Relaxed crystal structures

Cr4HfTe5 (P-6m2), relaxed in r2SCAN:
{"group": "P-6m2", "cell": {"a": 4.055, "c": 16.72}, "sites": [["Hf", "1a", 0, 0, 0], ["Cr", "2g", 0, 0, 0.2064], ["Cr", "2g", 0, 0, 0.402], ["Te", "2h", "1/3", "2/3", 0.1064], ["Te", "2i", "2/3", "1/3", 0.3044], ["Te", "1d", "1/3", "2/3", 0.5]]}

HfTiCr3As5 (R3m), relaxed in r2SCAN:
{"group": "R3m", "cell": {"a": 3.729, "c": 43.591}, "sites": [["Hf", "3a", 0, 0, 0.1346], ["Ti", "3a", 0, 0, 0.8685], ["Cr", "3a", 0, 0, -0.0001], ["Cr", "3a", 0, 0, 0.0632], ["Cr", "3a", 0, 0, 0.9367], ["As", "3a", 0, 0, 0.5036], ["As", "3a", 0, 0, 0.238], ["As", "3a", 0, 0, 0.7625], ["As", "3a", 0, 0, 0.365], ["As", "3a", 0, 0, 0.6353]]}

ScHfCr3As5 (R3m), relaxed in r2SCAN:
{"group": "R3m", "cell": {"a": 3.762, "c": 44.347}, "sites": [["Hf", "3a", 0, 0, 0.131], ["Sc", "3a", 0, 0, 0.8684], ["Cr", "3a", 0, 0, -0.0002], ["Cr", "3a", 0, 0, 0.0614], ["Cr", "3a", 0, 0, 0.938], ["As", "3a", 0, 0, 0.4999], ["As", "3a", 0, 0, 0.2407], ["As", "3a", 0, 0, 0.76], ["As", "3a", 0, 0, 0.3642], ["As", "3a", 0, 0, 0.6361]]}

HfCrAs (Pnma), relaxed in PBEsol:
{"group": "Pnma", "cell": {"a": 6.422, "b": 3.766, "c": 7.628}, "sites": [["Hf", "4c", 0.0348, 0.25, 0.1739], ["Cr", "4c", 0.131, 0.25, 0.5519], ["As", "4c", 0.7612, 0.25, 0.6374]]}
